Relaxed structures from a DFT study of the hcp Ru(0001) / 7.1 N atoms per nm² / fcc Rh(111) junction

They can include metastable forms and reference structures, such as a clean host or a free molecule. Learned potentials proposed many of the starting structures, and made any amorphous part.

One of the parted halves (NRu45), relaxed in r2SCAN with the first 18 atoms held:
46
Lattice="8.0878 0 0 -4.0439 7.0043 0 0 0 34" pbc="T T F"
Ru 0 1.557 6.5
Ru 2.696 1.557 6.5
Ru 5.392 1.557 6.5
Ru -1.348 3.891 6.5
Ru 1.348 3.891 6.5
Ru 4.044 3.891 6.5
Ru -2.696 6.226 6.5
Ru 0 6.226 6.5
Ru 2.696 6.226 6.5
Ru 0 0 8.635
Ru 2.696 0 8.635
Ru 5.392 0 8.635
Ru -1.348 2.335 8.635
Ru 1.348 2.335 8.635
Ru 4.044 2.335 8.635
Ru -2.696 4.67 8.635
Ru 0 4.67 8.635
Ru 2.696 4.67 8.635
Ru 2.695 1.554 10.749
Ru -2.697 6.224 10.749
Ru -0.001 6.224 10.749
Ru 0.002 1.553 10.775
Ru 5.388 1.553 10.775
Ru -1.349 3.894 10.774
Ru 1.343 3.887 10.768
Ru 4.047 3.887 10.768
Ru 2.695 6.228 10.769
Ru 2.694 0 12.917
Ru 1.346 2.34 12.932
Ru 4.043 2.341 12.932
Ru 6.738 2.335 12.914
Ru 0.006 4.665 12.932
Ru 2.694 4.668 12.86
Ru 5.383 4.665 12.933
Ru 1.353 7 12.931
Ru 4.035 7 12.931
Ru 0.009 1.547 14.987
Ru 2.693 1.492 14.962
Ru 5.377 1.548 14.987
Ru 1.276 3.848 15.04
Ru 4.11 3.848 15.04
Ru -1.35 3.902 14.988
Ru -2.642 6.256 14.963
Ru -0.059 6.256 14.962
Ru 2.693 6.306 15.04
N 2.693 4.67 16.021

One of the parted halves (N3Rh45), relaxed in r2SCAN with the first 18 atoms held:
48
Lattice="8.0878 0 0 -4.0439 7.0043 0 0 0 34" pbc="T T F"
Rh 1.348 2.333 24.347
Rh 4.044 2.333 24.347
Rh 6.739 2.333 24.347
Rh 0 4.668 24.347
Rh 2.696 4.668 24.347
Rh 5.391 4.668 24.347
Rh -1.348 7.003 24.347
Rh 1.348 7.003 24.347
Rh 4.044 7.003 24.347
Rh 1.348 0.777 26.537
Rh 4.044 0.777 26.537
Rh 6.739 0.777 26.537
Rh 0 3.112 26.537
Rh 2.696 3.112 26.537
Rh 5.391 3.112 26.537
Rh -1.348 5.446 26.537
Rh 1.348 5.446 26.537
Rh 4.044 5.446 26.537
N 6.743 0.776 16.71
N 2.698 3.111 16.71
N -1.345 5.447 16.711
Rh 2.699 0.011 17.756
Rh -1.346 2.345 17.755
Rh 1.34 2.331 17.755
Rh 4.057 2.331 17.756
Rh 0.013 4.666 17.757
Rh 2.699 4.679 17.755
Rh 5.384 4.666 17.756
Rh -4.031 7.001 17.756
Rh 1.34 7.001 17.756
Rh 1.349 0.779 19.967
Rh 4.048 0.78 19.967
Rh 6.742 0.78 20.043
Rh 0.004 3.115 19.967
Rh 2.698 3.115 20.044
Rh 5.392 3.114 19.967
Rh -1.345 5.449 20.043
Rh 1.348 5.449 19.967
Rh 4.048 5.449 19.967
Rh 0.002 1.559 22.178
Rh 2.697 1.559 22.178
Rh 5.393 1.559 22.178
Rh -1.346 3.893 22.178
Rh 1.349 3.894 22.178
Rh 4.046 3.893 22.178
Rh -2.695 6.228 22.178
Rh 0.002 6.228 22.178
Rh 2.697 6.228 22.177

One of the parted halves (NRh45, net moment 7 μB), relaxed in r2SCAN with the first 18 atoms held:
46
Lattice="8.0878 0 0 -4.0439 7.0043 0 0 0 34" pbc="T T F"
Rh 1.348 2.333 24.347
Rh 4.044 2.333 24.347
Rh 6.739 2.333 24.347
Rh 0 4.668 24.347
Rh 2.696 4.668 24.347
Rh 5.391 4.668 24.347
Rh -1.348 7.003 24.347
Rh 1.348 7.003 24.347
Rh 4.044 7.003 24.347
Rh 1.348 0.777 26.537
Rh 4.044 0.777 26.537
Rh 6.739 0.777 26.537
Rh 0 3.112 26.537
Rh 2.696 3.112 26.537
Rh 5.391 3.112 26.537
Rh -1.348 5.446 26.537
Rh 1.348 5.446 26.537
Rh 4.044 5.446 26.537
N 5.392 3.113 16.784
Rh 2.697 0.001 17.815
Rh 8.087 0 17.814
Rh -1.299 2.306 17.76
Rh 1.348 2.34 17.813
Rh 3.995 2.306 17.761
Rh -2.695 4.729 17.758
Rh 0.041 4.694 17.842
Rh 2.655 4.695 17.842
Rh 1.347 6.958 17.844
Rh 1.348 0.779 19.98
Rh 4.046 0.787 19.978
Rh 6.737 0.787 19.978
Rh -0.009 3.113 19.976
Rh 2.705 3.113 19.976
Rh 5.392 3.113 20.026
Rh -1.352 5.442 19.976
Rh 1.347 5.448 19.997
Rh 4.049 5.442 19.975
Rh 0.001 1.555 22.165
Rh 2.694 1.555 22.165
Rh 5.392 1.551 22.169
Rh -1.342 3.894 22.17
Rh 1.347 3.892 22.173
Rh 4.038 3.894 22.17
Rh -2.696 6.228 22.165
Rh 0.001 6.224 22.172
Rh 2.694 6.225 22.173
